Relaxed crystal structures

BaAg2SnS4 (I-42m), relaxed in r2SCAN+rVV10:
{"group": "I-42m", "cell": {"a": 6.954, "c": 8.129}, "sites": [["Ba", "2a", 0, 0, 0], ["Ag", "4d", 0, 0.5, 0.25], ["Sn", "2b", 0, 0, 0.5], ["S", "8i", 0.2003, 0.2003, 0.3321]]}
